Relaxed point defects in KBiO3 (Fd-3m)

Each is one defect in a periodic cell, named by the atoms that it adds and removes. Nearby atoms may have rearranged, and its site needn't be the most stable one. Unless it was free, the lattice is the bulk crystal's, which may come from another functional.

O in place of one Bi atom (Bi15K16O49, charge -1, atomic moments summing to 1.7 μB), loosely relaxed in r2SCAN:
80
Lattice="0 10.9859 0 -10.9859 0 0 0 0 10.9859" pbc="T T T"
K -2.769 2.683 0.021
Bi -5.473 5.522 0.005
Bi -8.162 2.797 0.079
O -10.229 0.362 0.353
O -1.477 9.687 0.716
O -6.826 4.162 0.893
O -9.464 10.424 1.08
O -4.184 9.063 1.347
O -9.613 3.584 1.384
O -4.108 4.687 1.386
O -6.355 6.881 1.358
O -1.941 6.896 1.378
O -7.304 1.456 1.457
O -0.874 1.47 1.461
O -1.384 4.147 1.943
O -6.94 9.6 1.9
K -0.002 8.332 2.558
K -2.762 0.01 2.672
K -8.248 5.512 2.743
Bi -5.513 8.253 2.728
Bi -8.166 0.073 2.796
Bi -10.982 2.798 2.801
K -5.425 2.802 2.802
Bi -2.743 5.535 2.761
O -9.615 1.38 3.585
O -4.145 6.879 3.593
O -9.094 9.597 3.988
O -10.137 4.143 4.146
O -1.354 6.364 4.122
O -6.871 7.4 4.108
O -4.688 9.649 4.088
O -6.83 0.898 4.159
O -1.378 1.935 4.157
O -3.545 4.159 4.165
O -9.638 6.86 4.588
O -4.102 1.381 4.685
Bi -8.276 8.233 5.444
K -0.063 10.939 5.45
Bi -5.479 0.004 5.511
K -8.245 2.744 5.512
Bi -2.738 2.757 5.539
K -5.499 5.507 5.509
Bi -0.004 5.524 5.523
K -2.749 8.248 5.483
O -6.893 9.617 6.262
O -1.35 4.117 6.372
O -9.65 9.053 6.74
O -7.468 6.835 6.833
O -6.347 1.356 6.885
O -1.937 1.378 6.915
O -4.14 3.587 6.883
O -9.633 4.592 6.858
O -0.825 6.888 6.889
O -4.136 10.131 6.865
O -6.867 4.107 7.405
O -1.42 9.585 7.37
Bi -8.273 5.449 8.231
K -2.751 5.487 8.245
K -5.555 8.196 8.192
K -8.297 10.93 8.207
K -10.965 2.572 8.316
Bi -5.506 2.726 8.257
Bi -10.972 8.269 8.274
Bi -2.759 10.93 8.274
O -4.175 1.344 9.075
O -9.652 6.734 9.057
O -10.056 9.513 9.508
O -6.933 1.902 9.601
O -9.085 3.988 9.599
O -4.685 4.091 9.649
O -6.888 6.266 9.614
O -1.421 7.365 9.581
O -3.708 9.555 9.552
O -1.461 0.746 9.676
O -4.13 6.873 10.127
O -9.448 1.079 10.421
K -0.067 5.443 10.942
K -8.302 8.205 10.931
Bi -2.75 8.278 10.939
K -5.572 10.932 10.937

O in place of one Bi atom (Bi15K16O49, charge +2, atomic moments summing to 2.4 μB), loosely relaxed in r2SCAN:
80
Lattice="0 10.9859 0 -10.9859 0 0 0 0 10.9859" pbc="T T T"
Bi -8.172 2.753 0.023
K -2.888 2.633 0.138
O -0.494 10.941 0.748
O -6.876 4.151 0.884
O -1.265 9.874 1.062
O -6.308 6.901 1.313
O -9.425 10.093 1.27
O -0.957 1.065 1.36
O -7.371 1.369 1.383
O -9.62 3.557 1.369
O -4.095 4.688 1.357
O -1.88 6.934 1.373
O -4.065 9.089 1.389
O -1.384 4.05 1.861
O -6.873 9.588 1.871
Bi -2.733 5.496 2.733
K -8.267 5.57 2.72
K -10.879 8.203 2.706
Bi -5.506 8.216 2.742
Bi -10.941 2.824 2.804
K -5.55 2.832 2.826
Bi -8.184 10.984 2.764
K -2.875 10.96 2.908
O -9.685 1.303 3.497
O -4.112 6.863 3.553
O -1.394 1.921 4.025
O -6.882 0.864 4.144
O -10.088 4.147 4.139
O -3.571 4.137 4.108
O -1.314 6.306 4.054
O -6.87 7.395 4.124
O -9.042 9.609 4.118
O -4.733 9.601 4.124
O -4.167 1.397 4.675
O -9.641 6.909 4.711
K -0.016 10.94 5.436
Bi -5.518 -0.001 5.513
K -8.27 2.712 5.533
Bi -2.757 2.754 5.466
Bi -10.983 5.491 5.502
K -5.468 5.518 5.523
Bi -8.219 8.248 5.512
K -2.763 8.196 5.458
O -1.355 4.091 6.284
O -6.896 9.643 6.365
O -1.916 1.315 6.746
O -4.141 10.086 6.846
O -6.31 1.369 6.893
O -4.087 3.593 6.878
O -9.644 4.632 6.884
O -0.891 6.838 6.874
O -7.42 6.857 6.877
O -9.59 9.098 6.907
O -6.861 4.106 7.398
O -1.369 9.585 7.372
Bi -2.755 10.95 8.144
K -8.253 0.109 8.237
K -0.07 2.718 8.212
Bi -5.467 2.757 8.232
Bi -8.249 5.455 8.226
Bi -0.006 8.199 8.195
K -2.681 5.409 8.304
K -5.532 8.236 8.25
O -4.071 1.36 9.031
O -9.651 6.807 9.056
O -10.115 9.69 9.443
O -1.574 0.962 9.585
O -6.792 1.918 9.648
O -9.074 4.042 9.596
O -6.887 6.276 9.609
O -3.538 9.622 9.628
O -4.639 4.081 9.651
O -1.282 7.489 9.729
O -9.665 1.52 10.119
O -4.129 6.832 10.093
K -8.204 8.249 10.85
K -0.021 5.43 10.951
Bi -5.498 5.477 10.972
Bi -2.827 8.18 10.952
K -5.471 10.976 10.976

O in place of one Bi atom (Bi15K16O49, charge +4, atomic moments summing to 0.9 μB), loosely relaxed in r2SCAN:
80
Lattice="0 10.9859 0 -10.9859 0 0 0 0 10.9859" pbc="T T T"
K -5.504 0.029 0.014
K -8.315 8.257 0.028
Bi -8.15 2.871 0.086
O -10.518 0.594 0.47
O -1.148 9.494 0.466
O -6.817 4.183 0.955
O -0.505 1.366 1.212
O -9.75 10.651 1.244
O -4.057 4.715 1.28
O -1.924 6.905 1.333
O -6.316 6.967 1.283
O -4.063 9.08 1.332
O -7.372 1.427 1.387
O -9.589 3.651 1.396
O -1.377 4.051 1.902
O -6.969 9.654 1.889
K -2.692 0.006 2.668
Bi -2.755 5.491 2.725
K -10.961 8.257 2.668
Bi -5.519 8.269 2.709
Bi -8.151 0.133 2.835
K -5.393 2.774 2.758
Bi -10.898 2.872 2.835
K -8.204 5.584 2.78
O -4.143 6.878 3.513
O -9.599 1.427 3.614
O -1.359 1.915 4.041
O -1.314 6.307 4.005
O -9.096 9.652 4.018
O -4.713 9.71 3.995
O -3.558 4.14 4.128
O -6.861 7.469 4.125
O -6.822 0.991 4.164
O -10.029 4.186 4.168
O -4.005 1.264 4.694
O -9.706 6.972 4.664
K -2.739 8.276 5.318
K -10.972 0.03 5.484
Bi -5.519 0.008 5.465
Bi -2.74 2.737 5.476
K -5.498 5.518 5.486
Bi -0.019 5.5 5.461
Bi -8.277 8.27 5.468
K -8.231 2.773 5.599
O -1.324 4.048 6.282
O -6.993 9.712 6.275
O -4.163 3.515 6.823
O -1.002 6.835 6.752
O -7.473 6.869 6.834
O -4.202 9.988 6.782
O -9.712 4.718 6.937
O -9.65 9.079 6.927
O -6.286 1.266 6.98
O -1.9 1.377 6.969
O -6.86 4.138 7.431
O -1.31 9.708 7.463
K -2.847 5.426 8.137
Bi -0.098 8.09 8.101
Bi -2.917 10.899 8.07
Bi -5.509 2.74 8.249
Bi -8.259 5.492 8.234
K -5.666 8.27 8.239
K -8.316 0.004 8.298
K -0.018 2.789 8.261
O -4.016 1.376 9.089
O -9.649 6.911 9.065
O -1.469 7.348 9.519
O -6.94 1.914 9.629
O -9.083 4.054 9.61
O -4.701 4.053 9.66
O -6.979 6.311 9.671
O -3.532 9.701 9.672
O -10.53 9.485 9.854
O -4.236 6.835 9.983
O -0.746 10.006 10.249
O -9.769 1.359 10.479
Bi -2.888 8.088 10.888
K -2.733 2.786 10.975
Bi -5.527 5.498 10.966
K -0.021 5.488 10.964

O in place of one Bi atom (Bi15K16O49, charge -2, atomic moments summing to 0.9 μB), loosely relaxed in r2SCAN:
80
Lattice="0 10.9859 0 -10.9859 0 0 0 0 10.9859" pbc="T T T"
K -2.78 2.665 0
Bi -5.46 5.54 0.008
Bi -2.695 8.31 0.018
Bi -8.17 2.796 0.069
O -10.241 0.361 0.349
O -6.835 4.167 0.869
O -1.441 9.558 0.93
O -9.472 10.423 1.08
O -0.872 1.46 1.441
O -9.611 3.593 1.382
O -4.139 4.657 1.397
O -1.946 6.8 1.367
O -6.367 6.867 1.379
O -4.225 9.07 1.355
O -7.31 1.454 1.453
O -1.398 4.112 1.946
O -6.958 9.585 1.902
K -10.952 8.22 2.579
K -2.772 0.002 2.656
Bi -5.513 8.252 2.737
Bi -8.172 0.066 2.791
Bi -10.981 2.792 2.79
K -5.455 2.794 2.794
K -8.236 5.495 2.751
Bi -2.758 5.512 2.758
O -9.611 1.382 3.586
O -4.146 6.875 3.6
O -9.091 9.588 3.991
O -1.389 1.943 4.118
O -10.14 4.142 4.14
O -1.368 6.341 4.132
O -6.873 7.395 4.116
O -4.693 9.635 4.118
O -6.836 0.867 4.164
O -3.583 4.154 4.157
O -4.133 1.394 4.648
O -9.615 6.844 4.603
K -0.099 10.908 5.403
Bi -5.46 0.01 5.535
K -8.237 2.749 5.494
Bi -2.752 2.755 5.512
K -5.486 5.528 5.529
Bi -0.004 5.524 5.524
Bi -8.267 8.238 5.458
K -2.737 8.271 5.491
O -1.366 4.132 6.348
O -6.875 9.614 6.284
O -9.652 9.058 6.733
O -1.94 1.371 6.806
O -9.612 4.604 6.841
O -6.368 1.378 6.866
O -4.144 3.593 6.875
O -7.448 6.855 6.854
O -0.818 6.892 6.886
O -4.101 10.183 6.903
O -6.871 4.117 7.394
O -1.402 9.593 7.384
K -10.948 2.579 8.226
Bi -8.267 5.46 8.235
K -5.512 8.242 8.239
K -8.321 10.954 8.189
Bi -2.694 0.023 8.316
Bi -5.512 2.736 8.251
K -2.744 5.496 8.26
Bi -10.975 8.275 8.279
O -4.231 1.352 9.078
O -9.665 6.718 9.059
O -10.014 9.498 9.506
O -1.44 0.934 9.565
O -6.953 1.909 9.588
O -9.087 3.989 9.585
O -4.693 4.122 9.632
O -6.881 6.286 9.615
O -1.405 7.375 9.591
O -3.635 9.587 9.588
O -4.104 6.902 10.173
O -9.453 1.079 10.42
K -0.112 5.388 10.902
K -5.598 10.907 10.91
K -8.341 8.172 10.971

K in place of one O atom (Bi16K17O47, charge +3), loosely relaxed in r2SCAN:
80
Lattice="0 10.9859 0 -10.9859 0 0 0 0 10.9859" pbc="T T T"
Bi -0.028 0.001 0.003
Bi -5.483 5.516 0.017
Bi -2.753 8.244 0.009
K -4.826 0.386 0.386
K -8.647 7.707 0.375
O -6.834 4.014 0.87
O -1.336 9.593 0.863
O -9.464 10.218 1.297
O -0.834 1.376 1.38
O -9.55 3.542 1.397
O -4.122 4.662 1.373
O -6.351 6.873 1.402
O -1.928 6.862 1.366
O -4.085 9.094 1.418
O -6.8 9.794 1.848
O -1.367 4.143 1.918
Bi -5.477 8.259 2.741
K -5.406 2.817 2.816
Bi -0.032 2.763 2.76
Bi -2.755 5.513 2.763
K -0.056 8.187 2.783
K -8.152 5.392 2.873
Bi -8.296 10.835 2.926
K -2.615 10.873 2.916
O -9.545 1.403 3.534
O -4.15 6.866 3.586
O -6.833 0.867 4.014
O -1.366 1.92 4.142
O -10.17 4.115 4.114
O -3.574 4.138 4.139
O -1.39 6.343 4.139
O -6.935 7.503 4.059
O -9.201 9.54 4.179
O -4.689 9.61 4.152
O -4.12 1.374 4.656
O -9.578 6.827 4.673
K -8.15 2.876 5.391
K -0.138 10.927 5.447
Bi -5.483 0.02 5.514
Bi -2.755 2.763 5.513
K -5.478 5.512 5.514
Bi -0.019 5.503 5.502
Bi -8.253 8.206 5.544
K -2.81 8.189 5.567
O -1.391 4.14 6.347
O -6.987 9.733 6.292
O -9.581 4.676 6.828
O -6.349 1.404 6.87
O -1.925 1.369 6.863
O -4.148 3.585 6.867
O -7.319 6.889 6.888
O -0.821 6.879 6.878
O -9.627 9.069 6.875
O -4.156 10.158 6.908
O -1.382 9.622 7.434
O -6.934 4.061 7.507
K -8.645 0.377 7.708
Bi -2.753 0.01 8.243
K -0.056 2.784 8.189
Bi -8.254 5.546 8.205
K -2.811 5.569 8.187
Bi -0.007 8.251 8.249
Bi -5.476 2.74 8.26
K -5.548 8.321 8.319
O -4.086 1.417 9.096
O -9.63 6.875 9.069
O -9.201 4.178 9.538
O -1.336 0.859 9.596
O -4.688 4.154 9.608
O -1.383 7.435 9.619
O -10.1 9.634 9.633
O -6.986 6.292 9.73
O -3.585 9.699 9.699
O -6.801 1.85 9.796
O -9.462 1.296 10.223
O -4.156 6.909 10.152
K -7.553 10.29 10.291
Bi -8.297 2.929 10.835
K -2.615 2.915 10.872
K -0.141 5.447 10.923

K in place of one Bi atom (Bi15K17O48, charge -4), loosely relaxed in r2SCAN:
80
Lattice="0 10.9859 0 -10.9859 0 0 0 0 10.9859" pbc="T T T"
K -10.983 0.012 0.007
K -5.486 0.004 0.005
K -10.984 5.497 0.002
Bi -2.723 8.262 0.034
O -6.877 4.109 0.811
O -1.535 9.447 1.088
O -7.409 1.367 1.367
O -9.622 3.576 1.366
O -4.172 4.645 1.41
O -6.344 6.815 1.409
O -1.974 6.769 1.353
O -4.215 9.013 1.354
O -9.443 9.863 1.546
O -1.134 1.547 1.551
O -1.324 4.252 1.971
O -6.739 9.659 1.969
K -5.519 2.703 2.704
Bi -0.049 2.724 2.724
K -8.282 5.465 2.704
Bi -8.263 10.94 2.722
Bi -2.759 5.494 2.765
Bi -5.493 8.227 2.763
K -0.012 8.226 2.775
K -2.753 10.967 2.783
O -9.618 1.369 3.569
O -4.123 6.864 3.634
O -6.878 0.803 4.106
O -10.182 4.109 4.106
O -3.63 4.109 4.11
O -6.877 7.357 4.11
O -1.328 1.969 4.245
O -1.42 6.35 4.183
O -4.641 9.568 4.182
O -9.019 9.653 4.238
O -4.174 1.412 4.634
O -9.575 6.813 4.635
K -10.98 0.004 5.503
Bi -5.494 0 5.494
K -8.276 2.71 5.452
Bi -2.759 2.76 5.493
K -5.499 5.487 5.487
Bi -0.002 5.492 5.491
Bi -8.227 8.227 5.492
K -2.718 8.271 5.537
O -1.415 4.176 6.352
O -6.811 9.571 6.35
O -1.97 1.336 6.751
O -6.349 1.417 6.806
O -9.57 4.64 6.805
O -9.646 9.015 6.756
O -4.114 3.629 6.872
O -7.356 6.872 6.87
O -0.802 6.878 6.878
O -4.109 10.184 6.88
O -6.868 4.118 7.352
O -1.373 9.615 7.413
K -8.218 -0.001 8.222
K -10.979 2.765 8.213
Bi -5.495 2.76 8.223
Bi -8.226 5.492 8.223
Bi -2.724 0.045 8.264
K -2.711 5.522 8.275
Bi -10.945 8.262 8.265
K -5.463 8.277 8.276
O -4.247 1.327 9.014
O -9.655 6.743 9.015
O -1.543 1.121 9.441
O -9.879 9.445 9.446
O -6.761 1.973 9.642
O -9.014 4.225 9.64
O -4.643 4.173 9.573
O -6.813 6.344 9.573
O -1.372 7.4 9.615
O -3.581 9.617 9.617
O -9.443 1.542 9.88
O -4.111 6.878 10.177
Bi -8.262 2.725 10.949
K -2.769 2.772 10.983
Bi -5.495 5.492 10.984
K -8.217 8.221 10.982

K in place of one Bi atom (Bi15K17O48, charge -3, atomic moments summing to 0.9 μB), relaxed in r2SCAN:
80
Lattice="0 10.9859 0 -10.9859 0 0 0 0 10.9859" pbc="T T T"
K -10.979 0.012 0.011
K -5.483 0.005 0.006
K -10.984 5.498 0.003
Bi -2.734 8.25 0.04
O -6.877 4.109 0.814
O -1.539 9.444 1.085
O -7.416 1.366 1.365
O -9.621 3.57 1.365
O -4.173 4.643 1.408
O -6.344 6.814 1.407
O -1.966 6.757 1.352
O -4.227 9.019 1.353
O -1.11 1.543 1.535
O -9.446 9.882 1.535
O -1.346 4.211 1.96
O -6.775 9.641 1.959
K -5.52 2.71 2.711
Bi -0.029 2.74 2.738
K -8.278 5.467 2.71
Bi -8.246 10.958 2.738
Bi -2.766 5.487 2.764
Bi -5.5 8.22 2.763
K -0.019 8.215 2.773
K -2.768 10.964 2.777
O -9.624 1.362 3.57
O -4.122 6.864 3.629
O -6.874 0.819 4.113
O -10.168 4.113 4.112
O -3.627 4.103 4.111
O -6.883 7.358 4.11
O -1.338 1.959 4.221
O -1.413 6.333 4.17
O -9.03 9.647 4.219
O -4.655 9.574 4.17
O -4.163 1.403 4.641
O -9.584 6.824 4.642
K -10.98 0.005 5.503
Bi -5.495 0 5.493
K -8.274 2.712 5.475
Bi -2.757 2.757 5.494
K -5.501 5.486 5.485
Bi -0.002 5.492 5.492
Bi -8.228 8.23 5.493
K -2.721 8.267 5.516
O -1.406 4.165 6.346
O -6.821 9.58 6.346
O -1.959 1.345 6.774
O -6.333 1.41 6.818
O -9.576 4.655 6.818
O -9.639 9.026 6.777
O -4.109 3.628 6.871
O -7.358 6.877 6.87
O -0.817 6.873 6.872
O -4.114 10.17 6.872
O -6.87 4.117 7.357
O -1.367 9.62 7.408
K -8.205 0.005 8.226
Bi -2.739 0.024 8.249
K -10.976 2.778 8.221
Bi -5.488 2.767 8.224
Bi -8.219 5.499 8.224
Bi -10.965 8.247 8.25
K -2.719 5.524 8.266
K -5.462 8.269 8.268
O -4.205 1.35 9.024
O -9.636 6.783 9.025
O -1.537 1.09 9.457
O -9.903 9.451 9.46
O -6.748 1.965 9.642
O -9.022 4.237 9.64
O -4.641 4.175 9.574
O -6.812 6.346 9.575
O -1.372 7.406 9.616
O -3.576 9.616 9.617
O -9.439 1.546 9.885
O -4.111 6.877 10.175
Bi -8.25 2.737 10.941
K -2.776 2.784 10.979
Bi -5.495 5.491 10.984
K -8.204 8.213 10.98

Bi in place of one O atom (Bi17K16O47, charge +5), loosely relaxed in r2SCAN:
80
Lattice="0 10.9859 0 -10.9859 0 0 0 0 10.9859" pbc="T T T"
Bi -0.204 0.016 0.015
K -4.769 0.376 0.382
K -8.697 7.483 0.426
O -6.813 4.084 0.896
O -1.33 9.544 0.905
O -9.409 10.358 1.229
O -1.931 6.836 1.338
O -6.338 6.934 1.347
O -0.877 1.39 1.397
O -9.561 3.547 1.399
O -4.116 4.689 1.358
O -4.076 9.087 1.392
O -6.86 10.042 1.673
O -1.366 4.137 1.913
K -5.343 2.754 2.749
Bi -5.437 8.243 2.714
Bi -0.045 2.779 2.782
Bi -2.75 5.503 2.766
K -0.04 8.111 2.768
K -8.099 5.368 2.924
K -2.637 10.869 2.93
Bi -8.26 10.888 3.02
O -9.559 1.401 3.553
O -4.145 6.861 3.572
O -6.971 7.562 3.963
O -6.808 0.904 4.082
O -1.366 1.911 4.139
O -10.153 4.115 4.115
O -3.579 4.12 4.12
O -1.39 6.334 4.136
O -9.207 9.508 4.13
O -4.72 9.64 4.089
O -4.114 1.36 4.683
O -9.564 6.817 4.673
K -8.098 2.929 5.369
K -0.206 10.855 5.376
Bi -5.458 0 5.532
Bi -2.749 2.767 5.503
K -5.44 5.517 5.515
Bi -0.021 5.493 5.493
Bi -8.235 8.185 5.53
K -2.816 8.163 5.571
O -7.01 9.746 6.247
O -1.391 4.137 6.339
O -1.932 1.343 6.839
O -9.568 4.679 6.82
O -6.334 1.348 6.933
O -4.146 3.572 6.861
O -7.287 6.869 6.868
O -0.81 6.872 6.869
O -9.602 9.061 6.871
O -4.146 10.09 6.902
K -8.697 0.428 7.48
O -1.303 9.648 7.47
O -6.977 3.957 7.568
K -0.04 2.77 8.115
Bi -5.437 2.715 8.245
Bi -8.235 5.531 8.187
K -2.818 5.575 8.16
Bi -10.959 8.221 8.222
Bi -2.753 10.975 8.209
K -5.686 8.45 8.445
O -4.081 1.389 9.09
O -9.603 6.873 9.063
O -1.339 0.909 9.549
O -9.209 4.135 9.51
O -4.715 4.096 9.634
O -1.312 7.463 9.64
O -7.005 6.255 9.74
O -10.011 9.7 9.705
O -3.515 9.71 9.71
O -6.858 1.666 10.062
O -4.149 6.906 10.086
O -9.413 1.23 10.335
Bi -8.02 10.551 10.55
K -2.64 2.93 10.874
Bi -8.264 3.018 10.884
K -0.208 5.375 10.855
Bi -5.459 5.535 10.983
Bi -2.752 8.208 10.974

One interstitial K atom (Bi32K33O96, charge +1), loosely relaxed in r2SCAN:
161
Lattice="-10.9859 0 10.9859 0 10.9859 10.9859 -10.9859 10.9859 0" pbc="T T T"
Bi -10.988 10.984 0.003
O -0.831 1.367 1.384
O -4.112 4.667 1.366
O -6.318 6.872 1.366
O -9.62 10.154 1.386
K -5.491 2.755 2.746
K -8.232 5.494 2.746
K -13.73 10.988 2.749
K -10.984 8.242 2.75
O -4.112 6.873 3.571
O -9.586 12.383 3.583
O -3.578 4.122 4.117
O -6.864 7.407 4.117
O -9.067 9.628 4.128
O -12.345 12.904 4.128
O -4.116 1.371 4.657
O -9.619 6.872 4.658
K -13.657 8.315 5.443
K -8.218 2.768 5.472
Bi -2.744 2.751 5.489
Bi -10.985 5.496 5.497
K -5.492 5.494 5.486
Bi -8.236 8.241 5.489
K -2.785 8.2 5.544
Bi -16.475 10.987 5.496
K -10.954 11.018 5.509
O -6.874 9.627 6.321
O -12.341 15.094 6.321
O -6.329 12.383 6.84
O -9.584 15.642 6.839
O -6.331 1.372 6.867
O -4.115 3.583 6.869
O -9.615 4.654 6.869
O -11.829 6.862 6.871
O -7.404 6.871 6.87
O -0.831 6.854 6.875
O -9.609 9.069 6.862
O -15.109 10.143 6.871
O -4.131 10.153 6.876
O -12.903 12.364 6.863
O -6.858 4.129 7.41
O -12.346 9.627 7.4
Bi -8.243 5.496 8.238
Bi -10.983 8.244 8.236
K -5.496 8.242 8.239
Bi -13.727 10.989 8.237
K -8.256 11.019 8.207
Bi -2.748 10.984 8.243
Bi -16.475 13.73 8.238
K -10.952 13.715 8.206
K -13.729 16.476 8.238
Bi -10.988 19.224 8.243
K -13.623 5.416 8.343
K -16.555 8.352 8.345
O -9.618 6.862 9.082
O -15.11 12.354 9.081
O -4.13 12.352 9.071
O -9.62 17.84 9.071
O -9.064 4.121 9.616
O -6.878 6.328 9.627
O -12.356 7.419 9.609
O -14.551 9.615 9.608
O -10.146 9.627 9.599
O -3.586 9.608 9.618
O -12.348 11.827 9.601
O -17.849 12.909 9.616
O -6.874 12.903 9.599
O -15.645 15.095 9.627
O -9.068 15.096 9.597
O -12.363 18.386 9.619
O -15.102 6.871 10.135
O -9.615 1.373 10.153
O -4.13 6.859 10.168
O -9.61 12.365 10.157
K -11.095 5.413 10.87
K -8.19 8.315 10.91
K -16.557 10.876 10.869
K -13.658 13.783 10.911
Bi -5.504 5.483 10.979
Bi -13.728 8.243 10.982
Bi -10.983 10.99 10.981
K -5.495 10.988 10.985
Bi -19.225 13.731 10.993
Bi -8.236 13.736 10.984
K -2.785 13.683 11.025
K -10.984 16.476 10.985
Bi -13.735 19.223 10.99
K -8.289 19.186 11.025
O -12.354 9.615 11.803
O -6.862 15.107 11.818
O -12.362 20.592 11.827
O -17.857 15.098 11.875
O -9.642 3.578 12.325
O -18.392 12.324 12.32
O -6.347 6.807 12.418
O -12.88 6.87 12.355
O -15.101 9.089 12.355
O -4.129 9.058 12.368
O -9.618 10.143 12.363
O -11.828 12.354 12.363
O -7.403 12.357 12.356
O -9.615 14.569 12.355
O -15.168 15.625 12.421
O -12.914 17.843 12.37
O -12.358 4.118 12.894
O -17.854 9.611 12.894
O -6.878 9.598 12.899
O -12.375 15.094 12.9
K -8.791 5.876 13.355
K -16.096 13.182 13.354
Bi -13.724 5.496 13.729
Bi -16.476 8.246 13.73
Bi -5.505 8.246 13.744
Bi -19.22 10.991 13.734
Bi -8.242 10.988 13.729
Bi -21.965 13.736 13.735
Bi -10.984 13.73 13.729
Bi -13.727 16.467 13.745
K -11.096 8.356 13.81
K -13.617 10.876 13.809
K -17.127 15.832 14.374
O -9.613 12.358 14.57
O -15.165 17.793 14.586
O -17.787 11.848 15.043
O -21.108 15.165 15.048
O -12.359 6.333 15.108
O -15.639 9.61 15.109
O -9.064 9.611 15.104
O -6.856 11.816 15.096
O -12.361 12.908 15.104
O -14.624 15.097 15.112
O -10.156 15.115 15.098
O -12.375 17.312 15.118
O -17.861 18.335 15.113
O -15.645 20.584 15.118
O -9.654 6.912 15.648
O -15.062 12.319 15.648
K -19.167 13.787 16.421
Bi -16.479 10.99 16.476
K -10.965 11.007 16.51
Bi -13.738 13.73 16.48
Bi -21.966 16.478 16.476
Bi -19.227 19.221 16.481
K -16.103 16.857 17.025
O -12.362 15.107 17.303
O -17.848 20.594 17.303
O -9.614 9.076 17.855
O -12.897 12.358 17.855
O -15.071 14.562 17.882
O -18.395 17.892 17.888
O -12.364 9.608 18.391
O -17.794 15.163 18.364
K -8.268 11.006 19.206
Bi -16.481 13.734 19.22
K -10.965 13.702 19.205
Bi -19.222 16.477 19.22
O -12.364 11.823 20.605
O -15.64 15.103 20.598
O -17.853 17.318 20.598
O -21.135 20.594 20.605
Bi -16.476 16.481 21.963

One O vacancy (Bi32K32O95, charge +2), loosely relaxed in r2SCAN:
159
Lattice="-10.9859 0 10.9859 0 10.9859 10.9859 -10.9859 10.9859 0" pbc="T T T"
O -9.542 10.196 1.345
O -0.83 1.372 1.37
O -4.13 4.67 1.378
O -6.342 6.91 1.36
Bi -0.031 2.748 2.747
Bi -2.753 5.498 2.744
Bi -8.312 10.818 2.91
O -9.533 12.392 3.521
O -4.138 6.86 3.587
O -3.567 4.099 4.098
O -6.92 7.469 4.069
O -12.343 12.872 4.129
O -9.209 9.544 4.191
O -4.133 1.381 4.671
O -9.586 6.833 4.677
K -5.528 5.443 5.442
Bi -2.752 2.744 5.497
Bi -0.003 5.494 5.495
Bi -8.246 8.2 5.534
K -2.761 8.224 5.507
K -13.72 8.253 5.481
K -10.976 11.034 5.573
O -6.926 9.671 6.267
O -12.355 15.095 6.318
O -9.586 4.671 6.836
O -6.34 12.374 6.822
O -6.339 1.359 6.91
O -4.138 3.588 6.858
O -11.814 6.865 6.867
O -7.32 6.867 6.87
O -0.84 6.863 6.864
O -9.591 9.057 6.896
O -4.141 10.143 6.875
O -15.106 10.159 6.87
O -12.908 12.378 6.885
O -9.614 15.637 6.856
O -12.355 9.617 7.397
O -6.918 4.068 7.467
Bi -8.245 5.53 8.201
K -2.76 5.506 8.223
Bi -10.999 8.243 8.245
Bi -0.005 8.233 8.235
Bi -13.728 10.984 8.237
Bi -2.753 10.985 8.236
Bi -16.462 13.726 8.243
Bi -8.244 16.479 8.236
K -13.72 5.479 8.257
K -5.532 8.291 8.292
K -8.243 10.999 8.253
K -10.99 13.748 8.256
O -9.59 6.893 9.058
O -15.107 12.36 9.09
O -4.127 12.355 9.063
O -9.617 17.856 9.076
O -9.208 4.182 9.542
O -12.356 7.398 9.619
O -14.562 9.598 9.595
O -10.163 9.612 9.616
O -3.569 9.632 9.635
O -12.364 11.816 9.613
O -6.865 12.897 9.606
O -15.649 15.099 9.619
O -9.068 15.106 9.609
O -12.364 18.396 9.614
O -6.925 6.263 9.672
O -17.827 12.874 9.735
O -4.143 6.873 10.145
O -9.522 1.324 10.214
O -15.112 6.876 10.161
O -9.617 12.362 10.153
Bi -8.308 2.907 10.821
K -10.979 5.569 11.03
Bi -13.731 8.24 10.984
K -8.242 8.25 11
K -16.384 10.955 10.952
Bi -10.984 10.99 10.992
K -5.489 11 11.003
Bi -0.03 10.978 10.984
Bi -8.241 13.73 10.987
K -13.682 13.762 10.958
Bi -16.463 16.471 10.994
K -10.989 16.463 10.97
Bi -13.739 19.218 10.988
O -12.37 9.617 11.816
O -17.821 14.969 11.845
O -6.868 15.115 11.82
O -12.341 20.582 11.844
O -12.906 17.831 12.34
O -9.536 3.522 12.389
O -6.339 6.819 12.374
O -12.909 6.887 12.379
O -15.112 9.092 12.358
O -4.127 9.059 12.356
O -9.618 10.148 12.364
O -11.829 12.359 12.361
O -7.405 12.357 12.36
O -9.616 14.566 12.356
O -15.108 15.627 12.362
O -12.344 4.131 12.873
O -6.867 9.603 12.899
O -17.831 9.737 12.871
O -12.361 15.107 12.906
Bi -16.464 8.245 13.725
K -10.993 8.255 13.75
Bi -8.241 10.984 13.732
Bi -10.982 13.726 13.73
K -5.492 13.718 13.717
Bi -13.726 16.48 13.736
K -8.241 16.467 13.721
K -10.98 19.146 13.691
Bi -16.484 19.219 13.74
K -13.751 21.96 13.743
K -13.685 10.958 13.765
K -16.382 13.767 13.77
K -19.2 16.459 13.775
O -9.615 12.353 14.569
O -15.101 17.85 14.56
O -17.825 11.842 14.974
O -12.36 6.318 15.099
O -15.651 9.618 15.102
O -9.069 9.608 15.108
O -6.867 11.82 15.113
O -12.361 12.903 15.11
O -21.142 15.088 15.089
O -14.558 15.121 15.124
O -10.16 15.104 15.106
O -12.354 17.322 15.104
O -17.849 18.382 15.114
O -15.651 20.595 15.11
O -9.616 6.857 15.64
O -15.111 12.362 15.632
Bi -8.244 8.235 16.481
Bi -16.465 10.993 16.474
K -10.99 10.966 16.465
Bi -13.726 13.734 16.484
K -8.238 13.719 16.467
K -19.197 13.776 16.458
K -16.439 16.521 16.522
Bi -10.997 16.473 16.477
Bi -16.485 21.965 16.484
O -12.35 15.097 17.326
O -17.849 20.589 17.318
O -12.907 12.335 17.834
O -9.616 9.075 17.86
O -15.102 14.558 17.852
O -18.399 17.851 17.853
O -12.364 9.612 18.399
O -17.849 15.112 18.384
K -10.969 13.674 19.143
Bi -16.484 13.738 19.221
K -16.442 19.184 19.183
K -19.195 21.92 19.243
O -12.339 11.842 20.586
O -15.652 15.109 20.597
O -17.851 17.321 20.59
O -21.143 20.609 20.613
K -19.203 19.238 21.927
K -13.75 13.742 21.96
Bi -16.487 16.485 21.966
